Relaxed crystal structures

Ac4P3S (Cmmm), relaxed in r2SCAN+rVV10:
{"group": "Cmmm", "cell": {"a": 8.819, "b": 12.462, "c": 4.415}, "sites": [["Ac", "4g", 0.2544, 0, 0], ["Ac", "4j", 0, 0.2517, 0.5], ["P", "2c", 0.5, 0, 0.5], ["P", "4e", 0.25, 0.25, 0], ["S", "2d", 0, 0, 0.5]]}

La4Sb3S (P2/c), relaxed in r2SCAN+rVV10:
{"group": "P2/c", "cell": {"a": 7.802, "b": 9.027, "c": 7.811, "beta": 109.43}, "sites": [["La", "4g", 0.2542, 0.131, 0.0064], ["La", "4g", 0.2607, 0.381, 0.4985], ["Sb", "2e", 0, 0.1265, 0.25], ["Sb", "2e", 0, 0.6236, 0.25], ["Sb", "2f", 0.5, 0.8731, 0.25], ["S", "2f", 0.5, 0.3782, 0.25]]}

La4Sb3S (R-3m), relaxed in r2SCAN+rVV10:
{"group": "R-3m", "cell": {"a": 4.512, "c": 43.918}, "sites": [["La", "6c", 0, 0, 0.37], ["La", "6c", 0, 0, 0.1231], ["Sb", "6c", 0, 0, 0.2542], ["Sb", "3b", 0, 0, 0.5], ["S", "3a", 0, 0, 0]]}

Th4Si3S (I4/mmm), relaxed in r2SCAN+rVV10:
{"group": "I4/mmm", "cell": {"a": 5.958, "c": 11.946}, "sites": [["Th", "4c", 0, 0.5, 0], ["Th", "4e", 0, 0, 0.2488], ["Si", "2a", 0, 0, 0], ["Si", "4d", 0, 0.5, 0.25], ["S", "2b", 0, 0, 0.5]]}

La4P3S (Cmmm), relaxed in r2SCAN+rVV10:
{"group": "Cmmm", "cell": {"a": 8.485, "b": 12.002, "c": 4.249}, "sites": [["La", "4g", 0.2539, 0, 0], ["La", "4j", 0, 0.2514, 0.5], ["P", "2c", 0.5, 0, 0.5], ["P", "4e", 0.25, 0.25, 0], ["S", "2d", 0, 0, 0.5]]}

Y4Sb3S (R-3m), relaxed in r2SCAN+rVV10:
{"group": "R-3m", "cell": {"a": 4.263, "c": 41.602}, "sites": [["Y", "6c", 0, 0, 0.3697], ["Y", "6c", 0, 0, 0.123], ["Sb", "6c", 0, 0, 0.2541], ["Sb", "3b", 0, 0, 0.5], ["S", "3a", 0, 0, 0]]}
